Relaxed structures from a DFT study of AlH2Cl adsorbed on Al/Sc-terminated Al3Sc(111)

They can include metastable forms and reference structures, such as a clean host or a free molecule. Learned potentials proposed many of the starting structures, and made any amorphous part.

A slab (Al49ClH2Sc16), relaxed in rev-vdW-DF2 with the first 32 atoms held:
68
Lattice="11.5808 0 0 -5.7904 10.0292 0 0 0 25" pbc="T T F"
Sc 0 0 6
Al 2.895 0 6
Sc 5.79 0 6
Al 8.686 0 6
Al -1.448 2.507 6
Al 1.448 2.507 6
Al 4.343 2.507 6
Al 7.238 2.507 6
Sc -2.895 5.015 6
Al 0 5.015 6
Sc 2.895 5.015 6
Al 5.79 5.015 6
Al -4.343 7.522 6
Al -1.448 7.522 6
Al 1.448 7.522 6
Al 4.343 7.522 6
Al 1.448 0.836 8.364
Al 4.343 0.836 8.364
Al 7.238 0.836 8.364
Al 10.133 0.836 8.364
Sc 0 3.343 8.364
Al 2.895 3.343 8.364
Sc 5.79 3.343 8.364
Al 8.686 3.343 8.364
Al -1.448 5.85 8.364
Al 1.448 5.85 8.364
Al 4.343 5.85 8.364
Al 7.238 5.85 8.364
Sc -2.895 8.358 8.364
Al 0 8.358 8.364
Sc 2.895 8.358 8.364
Al 5.79 8.358 8.364
Al -0.023 1.691 10.742
Al 5.793 1.692 10.747
Sc 8.68 1.674 10.723
Al 1.425 4.188 10.749
Sc 0 6.692 10.722
Sc 5.792 6.696 10.719
Sc 2.869 1.685 10.783
Al -1.421 4.166 10.766
Al 4.366 4.17 10.778
Al 7.21 4.169 10.773
Al -2.896 6.73 10.773
Al 2.901 6.72 10.762
Al -4.323 9.185 10.755
Al -1.477 9.187 10.766
Al 1.47 9.181 10.761
Al 4.309 9.175 10.762
Sc 5.79 10.018 13.04
Sc 5.801 0.003 13.068
Sc -2.884 5.019 13.054
Sc 2.913 5.025 13.086
Al -1.429 2.512 13.217
Al 4.431 2.537 13.159
Al 7.24 2.525 13.244
Al -0.002 4.986 13.187
Al 5.824 5.026 13.246
Al 1.478 7.563 13.224
Al -2.884 9.975 13.197
Al 2.894 10.003 13.242
Al -4.311 7.541 13.253
Al -1.449 7.528 13.263
Al 4.335 7.54 13.254
Al 1.38 2.499 13.354
H 1.728 2.349 15.121
H 2.688 4.947 15.121
Al 3.136 3.355 15.337
Cl 3.979 2.899 17.224

A slab (Al49ClH2Sc16), relaxed in rev-vdW-DF2 with the first 32 atoms held:
68
Lattice="11.5808 0 0 -5.7904 10.0292 0 0 0 25" pbc="T T F"
Sc 0 0 6
Al 2.895 0 6
Sc 5.79 0 6
Al 8.686 0 6
Al -1.448 2.507 6
Al 1.448 2.507 6
Al 4.343 2.507 6
Al 7.238 2.507 6
Sc -2.895 5.015 6
Al 0 5.015 6
Sc 2.895 5.015 6
Al 5.79 5.015 6
Al -4.343 7.522 6
Al -1.448 7.522 6
Al 1.448 7.522 6
Al 4.343 7.522 6
Al 1.448 0.836 8.364
Al 4.343 0.836 8.364
Al 7.238 0.836 8.364
Al 10.133 0.836 8.364
Sc 0 3.343 8.364
Al 2.895 3.343 8.364
Sc 5.79 3.343 8.364
Al 8.686 3.343 8.364
Al -1.448 5.85 8.364
Al 1.448 5.85 8.364
Al 4.343 5.85 8.364
Al 7.238 5.85 8.364
Sc -2.895 8.358 8.364
Al 0 8.358 8.364
Sc 2.895 8.358 8.364
Al 5.79 8.358 8.364
Sc 2.888 1.689 10.725
Sc 8.682 1.665 10.716
Al 4.343 4.169 10.732
Sc -0.004 6.686 10.722
Sc 5.788 6.69 10.719
Al -4.328 9.21 10.742
Al -1.477 9.203 10.748
Al -0.011 1.717 10.779
Al 5.792 1.714 10.773
Al -1.453 4.173 10.774
Al 1.406 4.165 10.769
Al 7.209 4.167 10.782
Al -2.903 6.727 10.803
Al 2.892 6.718 10.767
Al 1.47 9.176 10.759
Al 4.314 9.176 10.774
Sc 2.895 5.007 13.05
Sc 0.005 0.003 13.065
Sc 5.801 -0.001 13.052
Al 7.222 2.466 13.246
Al 5.727 4.924 13.157
Al 0.024 4.969 13.21
Sc 8.649 5.033 13.163
Al 1.487 7.536 13.243
Al 4.34 7.516 13.235
Al -4.358 7.602 13.173
Al -1.357 7.566 13.174
Al -2.883 10.018 13.236
Al -1.425 2.513 13.25
Al 1.425 2.514 13.27
Al 4.362 2.504 13.262
Al 2.899 9.999 13.265
H 7.025 5.801 14.086
H -2.766 4.964 15.213
Al -2.569 6.632 15.293
Cl -2.736 7.494 17.207

A slab (Al49ClH2Sc16), relaxed in rev-vdW-DF2 with the first 32 atoms held:
68
Lattice="11.5808 0 0 -5.7904 10.0292 0 0 0 25" pbc="T T F"
Sc 0 0 6
Al 2.895 0 6
Sc 5.79 0 6
Al 8.686 0 6
Al -1.448 2.507 6
Al 1.448 2.507 6
Al 4.343 2.507 6
Al 7.238 2.507 6
Sc -2.895 5.015 6
Al 0 5.015 6
Sc 2.895 5.015 6
Al 5.79 5.015 6
Al -4.343 7.522 6
Al -1.448 7.522 6
Al 1.448 7.522 6
Al 4.343 7.522 6
Al 1.448 0.836 8.364
Al 4.343 0.836 8.364
Al 7.238 0.836 8.364
Al 10.133 0.836 8.364
Sc 0 3.343 8.364
Al 2.895 3.343 8.364
Sc 5.79 3.343 8.364
Al 8.686 3.343 8.364
Al -1.448 5.85 8.364
Al 1.448 5.85 8.364
Al 4.343 5.85 8.364
Al 7.238 5.85 8.364
Sc -2.895 8.358 8.364
Al 0 8.358 8.364
Sc 2.895 8.358 8.364
Al 5.79 8.358 8.364
Sc 8.683 1.667 10.713
Al 4.359 4.191 10.735
Sc 0.004 6.678 10.709
Sc 5.787 6.688 10.717
Al -4.332 9.179 10.749
Al -0.002 1.7 10.765
Sc 2.905 1.69 10.767
Al 5.802 1.666 10.764
Al -1.418 4.155 10.765
Al 1.417 4.166 10.753
Al 7.199 4.158 10.77
Al -2.896 6.716 10.771
Al 2.891 6.726 10.763
Al -1.459 9.184 10.798
Al 1.452 9.18 10.781
Al 4.309 9.177 10.768
Sc 2.883 5.01 13.042
Sc 8.682 4.996 13.051
Sc 5.791 10.015 13.067
Al 1.373 2.521 13.176
Al 7.226 2.54 13.166
Al -0.015 4.976 13.247
Al 5.777 4.996 13.219
Al -4.331 7.513 13.241
Al -1.473 7.454 13.208
Al 1.493 7.505 13.197
Al -2.907 9.931 13.153
Sc 0.008 9.998 13.224
Al 2.937 9.97 13.188
Al -1.445 2.507 13.264
Al 4.385 2.554 13.263
Al 4.333 7.516 13.266
H 4.008 2.51 15.026
Al 3.834 0.833 15.429
Cl 5.95 0.151 15.819
H 2.962 0.663 16.744

A slab (Al49ClH2Sc16), relaxed in rev-vdW-DF2 with the first 32 atoms held:
68
Lattice="11.5808 0 0 -5.7904 10.0292 0 0 0 25" pbc="T T F"
Sc 0 0 6
Al 2.895 0 6
Sc 5.79 0 6
Al 8.686 0 6
Al -1.448 2.507 6
Al 1.448 2.507 6
Al 4.343 2.507 6
Al 7.238 2.507 6
Sc -2.895 5.015 6
Al 0 5.015 6
Sc 2.895 5.015 6
Al 5.79 5.015 6
Al -4.343 7.522 6
Al -1.448 7.522 6
Al 1.448 7.522 6
Al 4.343 7.522 6
Al 1.448 0.836 8.364
Al 4.343 0.836 8.364
Al 7.238 0.836 8.364
Al 10.133 0.836 8.364
Sc 0 3.343 8.364
Al 2.895 3.343 8.364
Sc 5.79 3.343 8.364
Al 8.686 3.343 8.364
Al -1.448 5.85 8.364
Al 1.448 5.85 8.364
Al 4.343 5.85 8.364
Al 7.238 5.85 8.364
Sc -2.895 8.358 8.364
Al 0 8.358 8.364
Sc 2.895 8.358 8.364
Al 5.79 8.358 8.364
Sc 2.887 1.665 10.72
Sc 8.68 1.675 10.724
Al 7.222 4.167 10.747
Sc -0.005 6.684 10.722
Al 2.876 6.701 10.749
Al 4.315 9.204 10.742
Al -0.001 1.71 10.762
Al 5.785 1.701 10.774
Al -1.426 4.166 10.762
Al 1.422 4.157 10.763
Al 4.362 4.163 10.778
Al -2.905 6.715 10.766
Sc 5.765 6.702 10.784
Al -4.325 9.181 10.755
Al -1.486 9.172 10.773
Al 1.472 9.177 10.766
Sc 0.009 0.006 13.04
Sc 2.895 4.994 13.086
Sc 8.688 5.004 13.069
Sc 0.002 10.017 13.054
Al -1.425 2.522 13.242
Al 4.35 2.473 13.247
Al 7.223 2.497 13.244
Al 5.808 4.924 13.162
Al -0.02 4.968 13.224
Al -4.29 7.54 13.197
Al 1.472 7.538 13.187
Al 2.901 10.011 13.217
Al 1.428 2.505 13.254
Al -1.454 7.521 13.263
Al -2.895 9.992 13.253
Al 4.316 7.585 13.355
H 2.843 5.232 15.118
H 4.622 7.358 15.121
Al 4.447 5.638 15.34
Cl 5.248 5.145 17.236

A slab (Al49ClH2Sc16), relaxed in rev-vdW-DF2 with the first 32 atoms held:
68
Lattice="11.5808 0 0 -5.7904 10.0292 0 0 0 25" pbc="T T F"
Sc 0 0 6
Al 2.895 0 6
Sc 5.79 0 6
Al 8.686 0 6
Al -1.448 2.507 6
Al 1.448 2.507 6
Al 4.343 2.507 6
Al 7.238 2.507 6
Sc -2.895 5.015 6
Al 0 5.015 6
Sc 2.895 5.015 6
Al 5.79 5.015 6
Al -4.343 7.522 6
Al -1.448 7.522 6
Al 1.448 7.522 6
Al 4.343 7.522 6
Al 1.448 0.836 8.364
Al 4.343 0.836 8.364
Al 7.238 0.836 8.364
Al 10.133 0.836 8.364
Sc 0 3.343 8.364
Al 2.895 3.343 8.364
Sc 5.79 3.343 8.364
Al 8.686 3.343 8.364
Al -1.448 5.85 8.364
Al 1.448 5.85 8.364
Al 4.343 5.85 8.364
Al 7.238 5.85 8.364
Sc -2.895 8.358 8.364
Al 0 8.358 8.364
Sc 2.895 8.358 8.364
Al 5.79 8.358 8.364
Sc 2.893 1.675 10.716
Sc -0.009 6.69 10.723
Sc 5.784 6.694 10.716
Al 0.01 1.694 10.752
Al 5.78 1.697 10.753
Sc 8.702 1.682 10.771
Al -1.435 4.182 10.752
Al 1.41 4.163 10.774
Al 4.358 4.17 10.769
Al 7.2 4.16 10.784
Al -2.907 6.717 10.764
Al 2.89 6.728 10.774
Al -4.323 9.181 10.758
Al -1.482 9.178 10.768
Al 1.465 9.187 10.761
Al 4.315 9.18 10.759
Sc 5.777 10.027 13.048
Sc 5.774 0.003 13.057
Sc 2.88 5.018 13.062
Sc 8.664 5.023 13.082
Al 1.432 2.507 13.224
Al 4.35 2.533 13.233
Al 7.184 2.514 13.197
Al -0.016 4.983 13.201
Al 5.747 5.02 13.234
Al -4.338 7.553 13.228
Al -1.477 7.555 13.238
Al -2.913 10.006 13.241
Al 2.861 9.974 13.192
Al 1.446 7.538 13.255
Al 4.311 7.535 13.259
Al -1.392 2.544 13.359
H -2.781 5.062 15.102
Al 8.135 3.579 15.494
Cl 9.934 2.251 15.909
H 7.147 3.51 16.732

A slab (Al49ClH2Sc16), relaxed in rev-vdW-DF2 with the first 32 atoms held:
68
Lattice="11.5808 0 0 -5.7904 10.0292 0 0 0 25" pbc="T T F"
Sc 0 0 6
Al 2.895 0 6
Sc 5.79 0 6
Al 8.686 0 6
Al -1.448 2.507 6
Al 1.448 2.507 6
Al 4.343 2.507 6
Al 7.238 2.507 6
Sc -2.895 5.015 6
Al 0 5.015 6
Sc 2.895 5.015 6
Al 5.79 5.015 6
Al -4.343 7.522 6
Al -1.448 7.522 6
Al 1.448 7.522 6
Al 4.343 7.522 6
Al 1.448 0.836 8.364
Al 4.343 0.836 8.364
Al 7.238 0.836 8.364
Al 10.133 0.836 8.364
Sc 0 3.343 8.364
Al 2.895 3.343 8.364
Sc 5.79 3.343 8.364
Al 8.686 3.343 8.364
Al -1.448 5.85 8.364
Al 1.448 5.85 8.364
Al 4.343 5.85 8.364
Al 7.238 5.85 8.364
Sc -2.895 8.358 8.364
Al 0 8.358 8.364
Sc 2.895 8.358 8.364
Al 5.79 8.358 8.364
Sc 2.883 1.674 10.703
Sc 8.681 1.669 10.723
Al 4.353 4.186 10.735
Sc -0.004 6.681 10.713
Sc 5.789 6.692 10.719
Al -4.334 9.18 10.738
Al 4.325 9.173 10.75
Al -0.005 1.699 10.766
Al 5.779 1.708 10.814
Al -1.425 4.161 10.763
Al 1.415 4.162 10.769
Al 7.21 4.176 10.759
Al -2.892 6.725 10.779
Al 2.889 6.729 10.776
Al -1.47 9.19 10.796
Al 1.449 9.185 10.79
Sc -2.886 5.011 13.057
Sc 2.9 5.008 13.053
Sc -5.771 10.019 13.058
Sc 5.776 0.017 13.185
Al -1.436 2.505 13.233
Al 1.448 2.504 13.231
Al 4.344 2.583 13.183
Al 7.237 2.576 13.226
Al 5.794 5.003 13.244
Al 4.337 7.509 13.244
Al -2.94 9.958 13.189
Al 2.967 9.953 13.16
Al 0.003 4.973 13.265
Al -4.32 7.519 13.263
Al -1.46 7.495 13.252
Al 1.465 7.494 13.251
H 4.183 0.918 14.048
H 0.126 9.918 15.218
Al 7.355 0.753 15.266
Cl 8.114 1.121 17.2
